Relaxed structures from a DFT study of N on O's site in amorphous Ga-Zn oxide (Ga:Zn = 1:2)

They can include metastable forms and reference structures, such as a clean host or a free molecule. Learned potentials proposed many of the starting structures, and made any amorphous part.

A periodic cell (Ga24NO83Zn48, charge +1), relaxed in r2SCAN:
156
Lattice="12.448 0 0 0 12.448 0 0 0 12.448" pbc="T T T"
O 6.44 0.03 0.115
O 11.54 12.216 0.051
Zn 8.918 2.713 0.168
Ga 8.285 12.225 0.199
Zn 6.411 4.328 0.323
Ga 11.736 4.366 0.346
Ga 8.996 5.769 0.423
O 10.811 5.944 0.382
Zn 9.324 9.037 0.394
Zn 4.749 7.255 0.482
O 10.793 2.828 0.605
Zn 12.164 1.516 0.708
O 3.017 12.339 0.687
Ga 2.515 1.63 0.932
Zn 11.845 7.495 0.853
O 2.923 7.654 0.863
O 7.112 2.651 1.003
O 5.687 9.037 1.083
O 4.08 2.52 1.23
Zn 5.622 1.317 1.343
O 6.072 6.037 1.273
Zn 7.15 7.746 1.35
Zn 2.233 10.711 1.432
O 0.676 4.623 1.452
O 9.014 11.898 1.818
Zn 10.933 11.893 1.881
O 0.304 10.692 1.981
O 1.088 1.748 2.189
O 8.711 5.26 2.216
O 8.662 8.617 2.177
Zn 2.645 7.264 2.708
O 12.139 8.007 2.697
Ga 4.983 9.524 2.746
O 3.463 10.514 2.849
Zn 7.493 2.487 2.927
Ga 1.015 3.802 3.015
Zn 6.899 5.398 2.969
O 6.454 0.811 3.085
Zn 4.284 3.23 3.095
O 9.368 2.405 3.231
Zn 7.672 11.725 3.207
O 2.755 4.387 3.313
O 4.472 7.816 3.323
Zn 9.813 4.273 3.485
Ga -0.001 9.685 3.458
O 6.392 10.345 3.533
N 11.411 0.091 3.652
O 6.122 3.765 3.687
Ga 0.694 0.905 3.834
Ga 8.619 8.203 3.922
O 11.745 4.591 3.989
Zn 11.784 6.54 3.959
Zn 3.512 12.04 3.999
O 3.9 1.635 4.243
O 1.667 6.818 4.298
O 7.189 6.915 4.267
O 11.406 11.192 4.319
Ga 10.012 1.181 4.388
O 0.989 2.608 4.586
O 10.017 7.185 4.638
O 1.715 12.171 4.702
Ga 5.447 7.379 4.842
Zn 5.658 0.953 4.851
Zn 2.873 5.407 4.905
O 8.809 12.319 4.902
O 0.591 9.425 5.183
O 8.371 9.453 5.223
O 8.582 4.239 5.338
Zn 9.824 10.719 5.427
O 4.685 5.87 5.502
Zn 6.411 10.358 5.465
Zn 2.72 2.388 5.603
Zn 12.036 3.544 5.623
Zn 6.716 3.615 5.566
Zn 8.583 6.086 5.649
O 4.738 11.732 5.557
Ga 1.156 7.793 5.801
O 10.722 2.068 5.853
O 5.428 8.766 5.971
Zn 0.864 11.21 6.145
O 6.842 1.682 6.19
O 12.174 6.805 6.408
O 2.857 4.231 6.534
Zn 10.591 7.914 6.51
Zn 8.196 0.382 6.708
Zn 9.444 3.292 6.863
O 2.493 7.888 7.029
Zn 3.894 9.283 6.957
Ga 3.638 12.205 6.962
Ga 4.483 5.049 7.142
O 8.76 7.267 7.136
O 10.281 9.768 7.095
O 7.325 11.08 7.127
O 2.683 1.292 7.178
O 5.833 3.888 7.3
O 2.506 10.739 7.254
Zn 8.2 9.163 7.357
O 11.965 12.113 7.359
O 12.409 3.14 7.473
Ga 11.443 1.472 7.729
O 9.436 1.449 7.924
Zn 5.932 2.061 7.929
O 10.067 4.779 7.874
Zn 1.676 3.84 7.996
Zn 11.803 5.705 8.088
O 4.957 0.34 8.239
Ga 11.236 10.707 8.368
O 4.96 9.86 8.486
Ga 6.051 11.289 8.472
O 4.097 6.091 8.585
Ga 9.175 6.217 8.638
Ga 2.517 7.037 8.63
O 1.191 5.756 8.925
Zn 2.978 1.191 9.127
Zn 1.797 10.351 9.137
O 10.75 7.012 9.198
O 7.912 9.011 9.346
O 0 9.67 9.271
O 7.608 5.895 9.464
Zn 8.519 1.154 9.566
O 11.795 1.502 9.647
O 6.941 2.276 9.628
O 2.211 2.946 9.609
O 10.052 11.325 9.676
O 7.207 11.941 9.786
O 2.229 12.022 9.926
O 2.673 8.359 9.962
Zn 7.204 4.148 10.107
Ga 8.437 10.543 10.119
Zn 4.597 9.063 10.157
Zn 4.624 5.829 10.443
Zn 11.61 8.208 10.359
Ga 0.612 2.553 10.453
Zn 7.292 7.506 10.499
Zn 10.836 0.312 10.801
Zn 6.015 0.966 10.802
Ga 1.247 5.515 10.844
O 4.127 1.328 10.907
O 12.403 4.225 11.019
O 5.372 7.526 11.046
O 5.459 4.215 11.084
Zn 3.703 3.3 11.158
O 4.618 10.703 11.188
O 2.949 5.167 11.302
Ga 3.35 12.009 11.352
O 9.047 1.005 11.486
O 0.608 7.155 11.535
O 8.332 4.41 11.821
Ga 2.08 8.266 11.783
O 1.276 1.905 12.03
O 8.196 10.443 11.967
O 11.111 8.985 12.149
O 1.742 10.021 12.092
O 8.316 7.389 12.209
Zn 6.036 10.543 12.419
Zn 12.349 10.461 12.373

A periodic cell (Ga24NO83Zn48, charge +1), relaxed in HSE06:
156
Lattice="12.448 0 0 0 12.448 0 0 0 12.448" pbc="T T T"
O 6.437 0.033 0.1
O 11.547 12.219 0.063
Zn 8.922 2.715 0.159
Ga 8.274 12.225 0.184
Zn 6.411 4.331 0.319
Ga 11.737 4.363 0.344
Ga 8.998 5.766 0.433
O 10.811 5.935 0.405
Zn 9.31 9.037 0.389
Zn 4.758 7.266 0.479
O 10.798 2.826 0.591
Zn 12.179 1.524 0.7
O 3.017 12.34 0.669
Ga 2.515 1.622 0.933
Zn 11.834 7.495 0.868
O 2.927 7.643 0.859
O 7.115 2.652 0.998
O 5.694 9.045 1.085
O 4.075 2.505 1.24
Zn 5.63 1.317 1.338
O 6.074 6.04 1.277
Zn 7.151 7.746 1.348
Zn 2.242 10.717 1.424
O 0.674 4.584 1.452
O 8.998 11.895 1.798
Zn 10.912 11.899 1.878
O 0.319 10.693 1.995
O 1.09 1.714 2.181
O 8.709 5.255 2.22
O 8.664 8.606 2.18
Zn 2.667 7.287 2.716
O 12.134 8.013 2.714
Ga 4.997 9.533 2.746
O 3.482 10.521 2.835
Zn 7.492 2.487 2.919
Ga 1.007 3.799 3.023
Zn 6.897 5.396 2.971
O 6.452 0.815 3.083
Zn 4.275 3.218 3.101
O 9.367 2.403 3.236
Zn 7.671 11.736 3.202
O 2.742 4.37 3.332
O 4.488 7.83 3.326
Zn 9.812 4.267 3.493
Ga 0 9.69 3.462
O 6.402 10.346 3.536
N 11.401 0.069 3.655
O 6.121 3.762 3.688
Ga 0.683 0.882 3.814
Ga 8.611 8.197 3.921
O 11.752 4.594 3.994
Zn 11.782 6.546 3.984
Zn 3.506 12.024 4.017
O 3.897 1.629 4.252
O 1.688 6.843 4.307
O 7.182 6.914 4.272
O 11.387 11.191 4.296
Ga 10.013 1.177 4.383
O 0.974 2.584 4.564
O 10.004 7.18 4.635
O 1.706 12.17 4.698
Zn 5.653 0.952 4.848
Ga 5.445 7.379 4.845
Zn 2.865 5.409 4.907
O 8.81 12.321 4.899
O 0.599 9.44 5.182
O 8.378 9.44 5.223
O 8.582 4.242 5.356
Zn 9.815 10.72 5.424
O 4.673 5.881 5.506
Zn 6.415 10.346 5.468
Zn 2.701 2.374 5.598
Zn 12.035 3.507 5.612
Zn 6.72 3.612 5.567
O 4.74 11.73 5.562
Zn 8.575 6.093 5.65
Ga 1.166 7.816 5.801
O 10.707 2.059 5.85
O 5.424 8.763 5.969
O 6.837 1.681 6.188
Zn 0.881 11.218 6.155
O 12.174 6.838 6.394
O 2.845 4.228 6.532
Zn 10.575 7.928 6.49
Zn 8.196 0.39 6.7
Zn 9.463 3.301 6.872
O 2.481 7.903 7.046
Zn 3.901 9.278 6.971
Ga 3.657 12.204 6.972
Ga 4.469 5.044 7.132
O 8.768 7.264 7.143
O 10.279 9.778 7.094
O 7.334 11.08 7.124
O 2.702 1.285 7.178
O 5.813 3.886 7.287
O 2.519 10.749 7.264
Zn 8.207 9.16 7.366
O 11.969 12.11 7.371
O 12.415 3.101 7.461
Ga 11.443 1.462 7.741
O 9.445 1.446 7.928
Zn 5.936 2.066 7.924
O 10.092 4.791 7.875
Zn 1.66 3.842 7.994
Zn 11.804 5.763 8.087
O 4.971 0.333 8.239
Ga 11.23 10.707 8.368
O 4.979 9.857 8.487
Ga 6.062 11.286 8.463
O 4.086 6.083 8.573
Ga 9.189 6.216 8.639
Ga 2.517 7.035 8.633
O 1.187 5.762 8.921
Zn 2.953 1.193 9.126
Zn 1.782 10.368 9.137
O 10.744 7.025 9.215
O 12.443 9.675 9.265
O 7.915 9.018 9.352
O 7.627 5.893 9.463
Zn 8.519 1.159 9.566
O 6.947 2.281 9.62
O 2.197 2.948 9.605
O 11.796 1.501 9.659
O 10.056 11.319 9.681
O 7.213 11.941 9.775
O 2.226 12.026 9.935
O 2.678 8.339 9.974
Zn 7.203 4.154 10.117
Ga 8.438 10.549 10.115
Zn 4.588 9.065 10.154
Zn 4.62 5.835 10.431
Zn 11.618 8.219 10.371
Ga 0.606 2.559 10.458
Zn 7.299 7.501 10.496
Zn 10.84 0.302 10.811
Zn 6.013 0.967 10.781
Ga 1.241 5.519 10.837
O 4.127 1.333 10.894
O 12.405 4.229 11.021
O 5.377 7.526 11.041
Zn 3.696 3.309 11.142
O 5.455 4.223 11.081
O 4.612 10.704 11.183
O 2.941 5.174 11.282
Ga 3.363 12.022 11.342
O 9.048 1 11.483
O 0.608 7.15 11.538
O 8.332 4.416 11.828
Ga 2.079 8.254 11.788
O 1.29 1.925 12.028
O 8.191 10.446 11.957
O 1.733 10 12.101
O 8.319 7.38 12.214
O 11.109 8.984 12.169
Zn 6.033 10.544 12.405
Zn 12.35 10.457 12.405

A periodic cell (Ga24NO83Zn48, net moment 1 μB), relaxed in r2SCAN:
156
Lattice="12.448 0 0 0 12.448 0 0 0 12.448" pbc="T T T"
Zn 6.086 10.521 0.018
O 6.464 0.022 0.094
Zn 12.322 10.455 0.061
Zn 8.922 2.715 0.189
O 11.396 12.125 0.194
Ga 8.326 12.241 0.194
Zn 6.423 4.346 0.293
O 10.78 5.905 0.258
Zn 9.342 8.988 0.289
Ga 11.718 4.334 0.35
Ga 8.973 5.775 0.368
Zn 4.789 7.309 0.463
O 10.789 2.812 0.685
Zn 11.908 7.379 0.743
O 3.008 12.364 0.724
O 2.943 7.578 0.84
Ga 2.489 1.666 0.86
Zn 12.032 1.374 0.983
O 7.083 2.653 0.965
O 4.06 2.582 1.146
O 5.722 9.018 1.136
O 6.055 6.031 1.241
Zn 5.588 1.322 1.278
O 0.632 4.814 1.436
Zn 7.181 7.697 1.499
Zn 2.204 10.731 1.508
O 8.955 12.008 1.857
O 8.721 8.627 2.076
O 0.321 10.689 2.117
O 1.248 2.033 2.214
O 8.685 5.286 2.159
Zn 10.818 11.577 2.194
O 12.338 7.826 2.544
Zn 2.673 6.912 2.662
Ga 4.942 9.506 2.774
Zn 7.394 2.513 2.9
Ga 1.08 3.929 2.948
O 3.481 10.579 2.875
Zn 4.231 3.321 3.04
Zn 6.871 5.401 2.951
O 6.366 0.84 3.057
N 11.499 0.695 3.229
O 2.807 4.692 3.185
Zn 7.603 11.777 3.179
O 9.228 2.538 3.27
O 4.378 7.808 3.327
Ga 12.348 9.458 3.406
Zn 9.77 4.373 3.494
O 6.351 10.393 3.515
O 6.066 3.79 3.688
O 10.598 10.097 3.675
Ga 0.775 1.161 3.825
Ga 9.225 8.677 3.78
Zn 11.898 6.489 3.892
O 11.727 4.571 3.958
Zn 3.475 12.093 4.019
O 3.87 1.743 4.225
O 7.083 6.899 4.173
Ga 10.052 1.311 4.294
O 1.592 6.783 4.377
O 1.141 2.83 4.618
O 10.169 7.278 4.575
O 1.642 12.304 4.681
Zn 5.623 1.025 4.839
Ga 5.419 7.369 4.806
O 8.963 12.363 4.855
Zn 2.809 5.402 5.007
O 0.575 9.476 5.148
O 8.359 9.429 5.224
O 8.596 4.418 5.342
Zn 8.495 6.353 5.404
Zn 6.474 10.307 5.424
Zn 9.856 10.745 5.433
Zn 6.77 3.7 5.548
O 4.717 11.812 5.546
Zn 12.082 3.59 5.628
O 4.614 5.914 5.554
Zn 2.793 2.426 5.69
O 10.737 2.14 5.808
Ga 1.138 7.848 5.833
O 5.397 8.785 5.925
O 6.879 1.733 6.13
Zn 0.923 11.24 6.124
O 12.216 6.841 6.535
Zn 10.631 7.908 6.523
Zn 8.25 0.435 6.63
O 2.871 4.239 6.622
Zn 9.498 3.41 6.783
Zn 3.904 9.302 6.943
Ga 3.675 12.231 6.998
O 8.805 7.266 7.081
O 2.474 7.948 7.07
O 10.315 9.79 7.068
O 7.358 11.128 7.06
O 2.698 1.304 7.233
Ga 4.507 5.082 7.183
O 2.521 10.774 7.239
O 5.86 3.917 7.288
Zn 8.247 9.165 7.318
O 11.954 12.13 7.281
O 12.44 3.109 7.472
Ga 11.43 1.487 7.726
O 9.46 1.469 7.885
Zn 6 2.086 7.894
O 10.124 4.745 7.971
Zn 1.678 3.805 8.078
O 5.011 0.375 8.238
Zn 11.824 5.733 8.168
Ga 11.261 10.736 8.342
Ga 6.108 11.313 8.417
O 4.96 9.925 8.473
O 4.1 6.128 8.616
Ga 9.179 6.214 8.582
Ga 2.509 7.058 8.65
O 1.225 5.733 8.964
Zn 1.835 10.326 9.139
Zn 3.003 1.179 9.181
O 10.722 7.05 9.2
O 0.028 9.675 9.206
O 7.914 9.037 9.303
O 7.611 5.908 9.419
Zn 8.587 1.177 9.551
O 6.98 2.273 9.602
O 11.776 1.442 9.654
O 2.186 2.891 9.698
O 10.086 11.33 9.666
O 7.241 11.95 9.752
O 2.286 11.981 9.947
O 2.676 8.4 9.972
Zn 7.235 4.152 10.07
Zn 4.617 9.09 10.134
Ga 8.463 10.556 10.097
Zn 11.638 8.241 10.322
Ga 0.576 2.472 10.518
Zn 4.623 5.838 10.472
Zn 7.298 7.513 10.466
Zn 6.057 0.945 10.767
Zn 10.888 0.255 10.893
O 4.157 1.297 10.939
Ga 1.28 5.465 10.879
O 5.49 4.218 11.04
O 12.427 4.178 11.046
O 5.381 7.547 11.012
Zn 3.772 3.276 11.225
O 2.978 5.111 11.337
O 4.622 10.652 11.272
Ga 3.37 11.968 11.404
O 9.068 1.024 11.471
O 0.648 7.136 11.484
O 8.334 4.387 11.785
Ga 2.096 8.271 11.812
O 8.233 10.461 11.946
O 1.089 1.739 12.103
O 11.152 8.948 12.121
O 8.261 7.385 12.191
O 1.717 10.011 12.171

A periodic cell (Ga24NO83Zn48, net moment 1 μB), relaxed in HSE06:
156
Lattice="12.448 0 0 0 12.448 0 0 0 12.448" pbc="T T T"
Zn 6.078 10.524 0.009
O 6.464 0.024 0.091
Zn 12.33 10.444 0.085
Zn 8.922 2.715 0.177
O 11.432 12.14 0.198
Ga 8.319 12.236 0.193
Zn 6.415 4.344 0.286
Ga 11.715 4.335 0.333
O 10.776 5.899 0.272
Zn 9.329 8.988 0.285
Ga 8.971 5.772 0.377
Zn 4.794 7.316 0.467
O 10.796 2.81 0.654
Zn 11.894 7.382 0.745
O 2.99 12.362 0.708
O 2.942 7.565 0.832
Zn 12.081 1.404 0.875
Ga 2.499 1.661 0.877
O 7.086 2.655 0.962
O 5.727 9.023 1.135
O 4.06 2.559 1.187
O 6.058 6.03 1.242
Zn 5.602 1.321 1.289
O 0.633 4.764 1.421
Zn 7.181 7.7 1.49
Zn 2.215 10.725 1.503
O 8.963 11.996 1.843
O 8.731 8.604 2.074
O 0.335 10.667 2.115
O 1.194 1.975 2.194
O 8.683 5.283 2.162
Zn 10.836 11.604 2.198
O 12.34 7.818 2.549
Zn 2.667 6.937 2.666
Ga 4.96 9.511 2.776
Zn 7.397 2.524 2.893
Ga 1.056 3.911 2.949
O 3.51 10.589 2.854
Zn 6.869 5.402 2.952
O 6.381 0.845 3.065
Zn 4.226 3.315 3.061
O 2.779 4.667 3.195
Zn 7.616 11.788 3.178
O 9.231 2.538 3.277
O 4.38 7.819 3.322
N 11.479 0.629 3.362
Ga 12.347 9.452 3.402
Zn 9.765 4.372 3.505
O 6.368 10.395 3.512
O 6.068 3.79 3.694
O 10.601 10.083 3.671
Ga 0.779 1.125 3.821
Ga 9.239 8.672 3.77
Zn 11.904 6.489 3.91
O 11.743 4.567 3.955
Zn 3.491 12.074 4.033
O 3.878 1.738 4.242
O 7.063 6.888 4.183
Ga 10.019 1.33 4.334
O 1.597 6.8 4.383
O 1.134 2.796 4.595
O 10.165 7.269 4.569
O 1.664 12.294 4.686
Zn 5.631 1.025 4.844
Ga 5.406 7.367 4.803
O 8.95 12.365 4.873
Zn 2.799 5.401 4.996
O 0.574 9.481 5.143
O 8.371 9.409 5.218
O 8.593 4.433 5.358
Zn 8.482 6.369 5.411
Zn 6.491 10.283 5.42
Zn 9.848 10.739 5.415
Zn 12.088 3.55 5.616
Zn 6.772 3.701 5.553
O 4.593 5.924 5.554
O 4.731 11.81 5.554
Zn 2.78 2.412 5.69
O 10.701 2.164 5.835
Ga 1.142 7.864 5.835
O 5.386 8.783 5.911
O 6.883 1.736 6.14
Zn 0.936 11.244 6.128
O 12.214 6.868 6.529
Zn 10.621 7.923 6.498
Zn 8.245 0.433 6.647
O 2.86 4.236 6.608
Zn 9.502 3.443 6.803
Zn 3.911 9.298 6.951
Ga 3.691 12.226 6.999
O 8.815 7.269 7.089
O 2.466 7.959 7.078
O 10.314 9.803 7.063
O 7.364 11.115 7.065
O 2.716 1.292 7.231
Ga 4.49 5.078 7.168
O 2.532 10.779 7.245
O 5.835 3.916 7.278
Zn 8.263 9.168 7.333
O 11.956 12.134 7.29
O 12.445 3.081 7.466
Ga 11.424 1.484 7.745
O 9.466 1.451 7.907
Zn 6 2.09 7.895
O 10.137 4.762 7.992
Zn 1.663 3.825 8.064
O 5.021 0.364 8.238
Zn 11.818 5.788 8.173
Ga 11.255 10.742 8.337
Ga 6.113 11.305 8.412
O 4.976 9.915 8.474
O 4.086 6.119 8.601
Ga 9.185 6.226 8.59
Ga 2.51 7.061 8.648
O 1.22 5.747 8.958
Zn 1.825 10.336 9.136
Zn 2.981 1.173 9.176
O 10.712 7.068 9.221
O 0.022 9.686 9.199
O 7.918 9.043 9.314
O 7.62 5.91 9.417
Zn 8.575 1.178 9.562
O 6.977 2.277 9.603
O 11.785 1.445 9.668
O 2.188 2.902 9.67
O 10.091 11.316 9.675
O 7.241 11.946 9.747
O 2.677 8.387 9.976
O 2.279 11.984 9.954
Zn 7.23 4.16 10.08
Zn 4.606 9.096 10.138
Ga 8.461 10.562 10.098
Zn 11.64 8.263 10.331
Ga 0.583 2.496 10.495
Zn 4.617 5.847 10.457
Zn 7.296 7.51 10.466
Zn 6.047 0.94 10.757
Zn 10.884 0.245 10.893
O 4.152 1.303 10.932
Ga 1.272 5.478 10.87
O 5.479 4.225 11.035
O 12.426 4.19 11.03
O 5.377 7.55 11.011
Zn 3.755 3.288 11.169
O 2.967 5.122 11.31
O 4.619 10.666 11.264
Ga 3.37 11.981 11.397
O 9.07 1.01 11.475
O 0.646 7.138 11.487
O 8.33 4.392 11.791
Ga 2.096 8.262 11.813
O 8.227 10.463 11.941
O 1.154 1.794 12.07
O 11.147 8.953 12.134
O 8.263 7.376 12.192
O 1.72 9.995 12.17

A periodic cell (Ga24NO83Zn48, charge -1), relaxed in r2SCAN:
156
Lattice="12.448 0 0 0 12.448 0 0 0 12.448" pbc="T T T"
Zn 6.116 10.511 0.013
O 6.496 0.006 0.085
Zn 8.86 2.721 0.143
Zn 12.31 10.471 0.075
O 11.301 12.074 0.186
Ga 8.373 12.22 0.202
Zn 6.422 4.388 0.285
O 10.789 5.901 0.311
Zn 9.351 8.989 0.287
Ga 11.708 4.315 0.404
Ga 8.979 5.78 0.369
Zn 4.779 7.341 0.45
O 10.712 2.828 0.587
Zn 11.91 7.395 0.73
O 3.054 12.327 0.678
Ga 2.468 1.598 0.83
O 2.934 7.599 0.843
O 7.037 2.667 0.932
O 4.051 2.58 1.032
Zn 11.816 1.349 1.147
O 5.722 9.025 1.145
Zn 5.576 1.303 1.228
O 6.021 6.053 1.239
Zn 7.182 7.691 1.498
Zn 2.227 10.71 1.48
O 0.573 4.757 1.569
O 8.966 11.985 1.871
O 8.717 8.634 2.068
O 0.364 10.633 2.099
O 8.632 5.322 2.15
Zn 10.847 11.579 2.308
O 1.586 2.007 2.364
O 12.359 7.796 2.538
Zn 2.685 6.917 2.67
Ga 4.946 9.531 2.784
Zn 7.339 2.511 2.874
Ga 1.273 3.816 2.922
O 3.488 10.611 2.873
O 6.318 0.834 3.028
Zn 4.252 3.27 2.991
Zn 6.828 5.417 2.954
N 11.536 0.806 3.072
O 2.907 4.716 3.165
Zn 7.612 11.814 3.193
O 9.134 2.581 3.296
O 4.364 7.836 3.341
Ga 12.376 9.43 3.397
Zn 9.678 4.404 3.526
O 6.36 10.414 3.514
O 6.041 3.802 3.675
O 10.625 10.057 3.685
Ga 0.728 1.14 3.815
Zn 11.881 6.441 3.824
Ga 9.225 8.687 3.772
Zn 3.461 12.132 4.015
O 11.519 4.625 4.097
Ga 10.128 1.355 4.162
O 7.062 6.916 4.172
O 3.9 1.771 4.254
O 1.598 6.756 4.38
O 1.103 2.883 4.619
O 10.158 7.293 4.568
Zn 5.63 1.014 4.841
Ga 5.402 7.375 4.816
O 1.678 12.391 4.771
O 9.008 12.396 4.792
Zn 2.811 5.377 5.011
O 0.617 9.473 5.132
O 8.363 9.45 5.214
O 8.516 4.447 5.385
Zn 8.486 6.376 5.401
Zn 6.482 10.315 5.419
Zn 9.863 10.778 5.408
Zn 6.724 3.695 5.544
Zn 12.035 3.614 5.634
O 4.609 5.917 5.573
O 4.704 11.814 5.551
Zn 2.743 2.414 5.675
O 10.724 2.113 5.778
Ga 1.149 7.835 5.825
O 5.393 8.801 5.92
O 6.88 1.729 6.125
Zn 0.926 11.239 6.114
Zn 10.637 7.922 6.473
Zn 8.301 0.466 6.562
O 2.846 4.238 6.642
O 12.231 6.89 6.595
Zn 9.505 3.41 6.726
Zn 3.9 9.322 6.937
O 10.325 9.806 7.04
O 7.381 11.149 7.037
Ga 3.662 12.252 6.999
O 8.825 7.285 7.079
O 2.488 7.947 7.063
Ga 4.483 5.068 7.195
O 2.521 10.784 7.25
O 2.724 1.347 7.266
O 5.826 3.896 7.296
Zn 8.27 9.185 7.306
O 11.974 12.126 7.295
O 12.442 3.081 7.463
Ga 11.431 1.481 7.718
O 9.473 1.457 7.874
Zn 5.998 2.069 7.89
O 10.135 4.74 7.935
Zn 1.674 3.738 8.11
O 5.018 0.363 8.23
Zn 11.829 5.734 8.173
Ga 11.262 10.734 8.333
Ga 6.124 11.314 8.387
O 4.983 9.919 8.457
O 4.093 6.127 8.624
Ga 9.187 6.203 8.559
Ga 2.498 7.052 8.641
O 1.231 5.714 8.974
Zn 1.824 10.327 9.142
Zn 3.01 1.203 9.208
O 0.024 9.66 9.194
O 10.715 7 9.254
O 7.921 9.032 9.291
O 7.608 5.904 9.382
Zn 8.6 1.159 9.529
O 6.996 2.27 9.589
O 11.766 1.441 9.668
O 10.084 11.324 9.651
O 7.245 11.94 9.736
O 2.139 2.868 9.777
O 2.297 11.981 9.942
Zn 7.227 4.153 10.045
O 2.68 8.393 9.963
Zn 4.635 9.063 10.102
Ga 8.466 10.55 10.088
Zn 11.636 8.235 10.317
Zn 4.606 5.825 10.476
Zn 7.312 7.498 10.452
Ga 0.535 2.444 10.612
Zn 6.096 0.936 10.76
Zn 10.889 0.251 10.899
O 4.19 1.274 10.916
Ga 1.293 5.446 10.881
O 5.496 4.218 11.029
O 5.39 7.533 11.002
O 12.44 4.179 11.108
O 4.654 10.611 11.258
Zn 3.814 3.26 11.355
O 2.985 5.102 11.375
Ga 3.421 11.938 11.365
O 9.043 1.015 11.452
O 0.656 7.12 11.484
O 8.306 4.422 11.77
Ga 2.089 8.272 11.801
O 8.239 10.447 11.936
O 11.157 8.936 12.114
O 1.705 10.011 12.138
O 0.945 1.728 12.245
O 8.264 7.388 12.182

A periodic cell (Ga24NO83Zn48, charge -1), relaxed in HSE06:
156
Lattice="12.448 0 0 0 12.448 0 0 0 12.448" pbc="T T T"
Zn 6.113 10.511 0.002
O 6.493 0.007 0.07
Zn 8.864 2.724 0.131
Zn 12.311 10.458 0.091
O 11.313 12.07 0.189
Ga 8.363 12.218 0.192
Zn 6.434 4.398 0.283
O 10.791 5.891 0.334
Zn 9.341 8.989 0.281
Ga 11.71 4.311 0.412
Ga 8.984 5.78 0.379
Zn 4.79 7.351 0.449
O 10.715 2.828 0.579
Zn 11.906 7.391 0.734
O 3.053 12.319 0.658
Ga 2.471 1.58 0.825
O 2.94 7.586 0.836
O 7.04 2.671 0.927
O 4.044 2.57 1.025
Zn 11.81 1.347 1.143
Zn 5.588 1.306 1.22
O 6.026 6.058 1.244
O 5.726 9.034 1.151
Zn 7.184 7.696 1.496
Zn 2.233 10.706 1.473
O 0.561 4.729 1.593
O 8.958 11.978 1.855
O 8.725 8.626 2.068
O 0.373 10.63 2.106
O 8.624 5.324 2.151
Zn 10.843 11.584 2.307
O 1.605 1.982 2.365
O 12.36 7.798 2.544
Zn 2.692 6.933 2.674
Ga 4.954 9.54 2.789
Zn 7.339 2.515 2.865
Ga 1.311 3.788 2.905
O 3.501 10.619 2.861
O 6.315 0.842 3.024
Zn 4.261 3.258 2.999
Zn 6.823 5.421 2.959
N 11.532 0.81 3.071
O 2.917 4.705 3.167
Zn 7.612 11.828 3.186
O 9.13 2.58 3.299
O 4.367 7.85 3.343
Ga 12.379 9.43 3.396
Zn 9.663 4.403 3.539
O 6.364 10.424 3.516
O 6.046 3.799 3.674
O 10.631 10.057 3.68
Ga 0.724 1.135 3.806
Zn 11.881 6.44 3.829
Ga 9.237 8.69 3.763
Zn 3.45 12.116 4.035
O 11.483 4.645 4.131
Ga 10.126 1.36 4.159
O 7.045 6.909 4.185
O 3.897 1.772 4.263
O 1.606 6.767 4.385
O 1.099 2.877 4.597
O 10.154 7.301 4.564
Zn 5.623 1.01 4.839
Ga 5.391 7.374 4.819
O 1.666 12.397 4.773
O 9.011 12.399 4.787
Zn 2.804 5.375 5.006
O 0.621 9.477 5.128
O 8.374 9.438 5.207
O 8.504 4.459 5.399
Zn 8.48 6.39 5.406
Zn 6.499 10.289 5.416
Zn 9.855 10.774 5.396
Zn 6.722 3.695 5.548
Zn 12.033 3.588 5.618
O 4.591 5.926 5.578
O 4.696 11.818 5.558
Zn 2.73 2.403 5.678
O 10.704 2.114 5.774
Ga 1.156 7.846 5.824
O 5.384 8.8 5.912
O 6.875 1.728 6.122
Zn 0.934 11.245 6.122
Zn 10.632 7.936 6.454
Zn 8.304 0.476 6.552
O 2.83 4.235 6.637
O 12.235 6.922 6.599
Zn 9.518 3.429 6.723
Zn 3.903 9.32 6.945
O 10.324 9.818 7.039
O 7.391 11.144 7.03
Ga 3.674 12.251 7.013
O 8.836 7.287 7.085
O 2.482 7.955 7.072
Ga 4.464 5.062 7.186
O 2.741 1.343 7.272
O 5.799 3.891 7.284
Zn 8.287 9.186 7.318
O 2.527 10.792 7.258
O 11.976 12.126 7.309
O 12.442 3.051 7.449
Ga 11.429 1.475 7.733
O 9.482 1.446 7.878
Zn 6 2.07 7.885
O 10.152 4.751 7.936
Zn 1.655 3.737 8.107
O 5.032 0.354 8.23
Zn 11.828 5.777 8.175
Ga 11.255 10.737 8.334
Ga 6.134 11.308 8.373
O 4.999 9.915 8.454
O 4.079 6.118 8.613
Ga 9.198 6.204 8.559
Ga 2.496 7.051 8.64
O 1.228 5.721 8.976
Zn 1.811 10.336 9.141
Zn 2.978 1.209 9.216
O 0.015 9.668 9.196
O 10.708 7.008 9.271
O 7.924 9.038 9.298
O 7.624 5.901 9.379
Zn 8.597 1.161 9.528
O 7.001 2.274 9.581
O 11.766 1.444 9.682
O 10.084 11.315 9.657
O 7.249 11.937 9.723
O 2.118 2.872 9.775
O 2.297 11.979 9.949
O 2.682 8.379 9.968
Zn 7.229 4.157 10.054
Zn 4.629 9.063 10.097
Ga 8.464 10.556 10.086
Zn 11.64 8.242 10.326
Zn 7.315 7.491 10.449
Zn 4.601 5.826 10.463
Ga 0.528 2.45 10.622
Zn 6.091 0.93 10.736
Zn 10.886 0.244 10.904
O 4.188 1.276 10.908
Ga 1.292 5.444 10.876
O 5.5 4.23 11.033
O 5.391 7.532 10.997
O 12.445 4.182 11.123
O 4.654 10.612 11.249
Zn 3.826 3.269 11.373
O 2.981 5.103 11.363
Ga 3.435 11.944 11.353
O 9.042 1.009 11.451
O 0.661 7.113 11.489
O 8.313 4.429 11.775
Ga 2.091 8.259 11.802
O 8.234 10.45 11.928
O 11.153 8.931 12.125
O 1.7 9.989 12.144
O 0.953 1.74 12.25
O 8.267 7.38 12.185
